Relaxed structures from a DFT study of gaseous ZnEt2(SMe2); name: (dimethyl sulfide)diethylzinc

They can include metastable forms and fragments. An ion may have rearranged or come apart. Learned potentials proposed many of the starting structures.

The neutral form of ZnEt2(SMe2) (6 C, 16 H, 1 S and 1 Zn atoms, singlet), relaxed in ωB97X-D3(BJ):
24
pbc="F F F"
Zn 1.036 -0.506 0.048
C 0.97 0.354 2.867
C 1.776 0.515 1.568
H 0.975 -0.691 3.222
H 1.36 0.973 3.695
H -0.093 0.628 2.738
H 2.822 0.209 1.746
H 1.832 1.586 1.296
C -0.37 -2.778 -1.197
C 0.786 -1.792 -1.429
H -0.537 -3.456 -2.054
H -0.188 -3.418 -0.316
H -1.329 -2.263 -1.008
H 1.722 -2.357 -1.592
H 0.618 -1.239 -2.372
C -0.917 2.379 0.264
S -1.379 0.676 -0.063
C -1.618 0.754 -1.841
H -0.02 2.658 -0.307
H -0.692 2.457 1.335
H -1.747 3.057 0.017
H -0.698 1.083 -2.345
H -2.447 1.431 -2.088
H -1.863 -0.26 -2.183

The cation of ZnEt2(SMe2) (6 C, 16 H, 1 S and 1 Zn atoms, charge +1, doublet), relaxed in ωB97X-D3(BJ):
24
pbc="F F F"
Zn -0.185 -0.03 -0.284
C 0.385 1.473 -2.749
C -0.623 0.51 -2.118
H 1.396 1.04 -2.805
H 0.456 2.423 -2.195
H 0.091 1.725 -3.781
H -1.632 0.954 -2.08
H -0.706 -0.42 -2.705
C 2.468 1.066 0.404
C 2.064 -0.295 -0.063
H 2.24 1.849 -0.336
H 2.03 1.334 1.379
H 3.568 1.08 0.542
H 2.297 -0.583 -1.096
H 2.077 -1.121 0.662
C -0.851 -2.275 1.978
S -0.892 -0.476 1.907
C -2.661 -0.148 1.831
H -1.305 -2.594 2.926
H 0.202 -2.586 1.967
H -1.388 -2.724 1.131
H -2.789 0.937 1.721
H -3.128 -0.671 0.986
H -3.114 -0.469 2.779

The anion of ZnEt2(SMe2) (6 C, 16 H, 1 S and 1 Zn atoms, charge -1, doublet), relaxed in ωB97X-D3(BJ):
24
pbc="F F F"
Zn 1.264 -0.106 1.002
C 2.861 0.506 -1.532
C 1.856 -0.465 -0.901
H 3.776 0.584 -0.921
H 2.453 1.531 -1.597
H 3.168 0.217 -2.558
H 2.291 -1.485 -0.885
H 0.959 -0.545 -1.55
C -0.785 -2.094 1.928
C -0.223 -0.697 2.241
H -1.607 -2.407 2.605
H -0.002 -2.869 2.006
H -1.181 -2.159 0.899
H 0.151 -0.668 3.28
H -1.034 0.056 2.203
C -0.853 2.35 -0.579
S -2.268 1.703 -1.482
C -2.278 0.025 -0.834
H 0.066 1.805 -0.839
H -1.013 2.29 0.507
H -0.734 3.405 -0.863
H -2.485 0.017 0.245
H -3.07 -0.528 -1.359
H -1.312 -0.466 -1.015

The neutral form of ZnEt(SMe2) (4 C, 11 H, 1 S and 1 Zn atoms, doublet), relaxed in ωB97X-D3(BJ):
17
pbc="F F F"
Zn -0.685 -1.268 1.149
C -1.943 -0.762 -1.514
C -1.106 -1.8 -0.759
H -2.917 -0.588 -1.026
H -1.442 0.221 -1.568
H -2.157 -1.065 -2.556
H -0.146 -1.981 -1.277
H -1.626 -2.773 -0.736
C 1.142 1.537 2.216
S 0.186 1.23 0.728
C 1.492 0.694 -0.382
H 1.666 0.625 2.538
H 1.86 2.354 2.052
H 0.433 1.832 3.002
H 1.994 -0.205 0.006
H 2.227 1.498 -0.529
H 1.022 0.452 -1.344

The cation of ZnEt(SMe2) (4 C, 11 H, 1 S and 1 Zn atoms, charge +1, singlet), relaxed in ωB97X-D3(BJ):
17
pbc="F F F"
Zn -0.422 -0.318 0.073
C -2.86 -1.616 -0.884
C -1.363 -1.851 -0.641
H -3.397 -1.358 0.041
H -3.042 -0.812 -1.614
H -3.326 -2.529 -1.286
H -0.844 -2.134 -1.572
H -1.197 -2.676 0.072
C 2.081 0.75 1.821
S 0.714 1.5 0.916
C 1.539 2.184 -0.534
H 2.637 0.038 1.197
H 2.743 1.559 2.158
H 1.659 0.244 2.7
H 2.114 1.418 -1.07
H 2.201 2.99 -0.192
H 0.764 2.61 -1.185

The anion of ZnEt(SMe2) (4 C, 11 H, 1 S and 1 Zn atoms, charge -1, singlet), relaxed in ωB97X-D3(BJ):
17
pbc="F F F"
Zn -1.97 -0.898 0.696
C -0.726 1.041 2.748
C -0.575 0.702 1.26
H -0.077 1.865 3.116
H -1.766 1.331 2.991
H -0.503 0.162 3.384
H 0.475 0.419 1.039
H -0.795 1.599 0.642
C 0.045 0.396 -2.326
S 1.318 -0.803 -2.751
C 1.304 -1.781 -1.242
H -0.078 1.066 -3.19
H 0.333 0.983 -1.443
H -0.91 -0.11 -2.118
H 2.019 -2.606 -1.375
H 1.604 -1.173 -0.376
H 0.301 -2.193 -1.054
